Relaxed structures from a DFT study of these cases:
- bulk tetragonal (P4mm) BaTiO3; stress-free
- bulk fcc Pd; stress-free
- a shorted capacitor of tetragonal (P4mm) BaTiO3 (001) between Pd(001) electrodes; 16 cation planes thick, ending in TiO2 below and BaO above, fcc Pd strained to fit the film, abrupt single-domain model

They can include metastable forms, forms that only their symmetry keeps from distorting, and reference structures, such as a clean host or a free molecule. Many lattices were held, and may come from another functional. Learned potentials proposed many of the starting structures, and made any amorphous part.

A periodic stack of film and electrode (8 Ba, 24 O, 10 Pd and 8 Ti atoms), relaxed in r2SCAN+rVV10 with its third lattice vector free:
50
Lattice="3.9652 0 0 0 3.9652 0 0 1.9826 43.1656" pbc="T T T"
O 0 1.983 1.906
O 1.983 3.965 1.906
Ti 1.983 1.983 2.056
O 1.983 1.983 3.886
Ba 0 3.965 4.017
O 0 1.983 5.968
O 1.983 3.965 5.968
Ti 1.983 1.983 6.114
O 1.983 1.983 7.946
Ba 0 3.965 8.08
O 0 1.983 10.034
O 1.983 3.965 10.034
Ti 1.983 1.983 10.181
O 1.983 1.983 12.013
Ba 0 3.965 12.148
O 0 1.983 14.105
O 1.983 3.965 14.105
Ti 1.983 1.983 14.252
O 1.983 1.983 16.084
Ba 0 3.965 16.217
O 0 1.983 18.172
O 1.983 3.965 18.172
Ti 1.983 1.983 18.319
O 1.983 1.983 20.151
Ba 0 3.965 20.284
O 0 1.983 22.239
O 1.983 3.965 22.238
Ti 1.983 1.983 22.384
O 1.983 1.983 24.212
Ba 0 3.965 24.352
O 0 1.983 26.333
O 1.983 3.965 26.333
Ti 1.983 1.983 26.473
O 1.983 1.983 28.274
Ba 0 3.965 28.42
Pd 1.983 1.983 31.261
Pd 0 3.965 31.402
Pd 0 1.983 33.221
Pd 1.983 3.965 33.224
Pd 1.983 1.983 35.112
Pd 0 3.965 35.111
Pd 0 1.983 37.001
Pd 1.983 3.965 36.991
Pd 1.983 1.983 38.942
Pd 0 3.965 38.942
O 1.983 1.983 41.057
O 0 3.965 41.061
Ti 1.983 3.965 41.165
O 1.983 3.965 42.995
Ba 0 1.983 43.112

A periodic stack of film and electrode (8 Ba, 24 O, 10 Pd and 8 Ti atoms), relaxed in r2SCAN+rVV10 with its third lattice vector free:
50
Lattice="3.9652 0 0 0 3.9652 0 0 1.9826 43.1251" pbc="T T T"
Ba 0 3.965 0.092
O 1.983 1.983 0.233
Ti 1.983 1.983 2.035
O 0 1.983 2.175
O 1.983 3.965 2.175
Ba 0 3.965 4.158
O 1.983 1.983 4.296
Ti 1.983 1.983 6.125
O 0 1.983 6.27
O 1.983 3.965 6.271
Ba 0 3.965 8.226
O 1.983 1.983 8.359
Ti 1.983 1.983 10.191
O 0 1.983 10.337
O 1.983 3.965 10.338
Ba 0 3.965 12.292
O 1.983 1.983 12.424
Ti 1.983 1.983 14.256
O 0 1.983 14.403
O 1.983 3.965 14.402
Ba 0 3.965 16.357
O 1.983 1.983 16.49
Ti 1.983 1.983 18.322
O 0 1.983 18.468
O 1.983 3.965 18.468
Ba 0 3.965 20.421
O 1.983 1.983 20.553
Ti 1.983 1.983 22.385
O 0 1.983 22.531
O 1.983 3.965 22.531
Ba 0 3.965 24.484
O 1.983 1.983 24.614
Ti 1.983 1.983 26.445
O 0 1.983 26.592
O 1.983 3.965 26.593
Ba 0 3.965 28.553
O 1.983 1.983 28.669
Ti 1.983 1.983 30.499
O 0 1.983 30.603
O 1.983 3.965 30.607
Pd 0 1.983 32.723
Pd 1.983 3.965 32.723
Pd 1.983 1.983 34.669
Pd 0 3.965 34.66
Pd 0 1.983 36.546
Pd 1.983 3.965 36.545
Pd 1.983 1.983 38.431
Pd 0 3.965 38.434
Pd 0 1.983 40.249
Pd 1.983 3.965 40.401
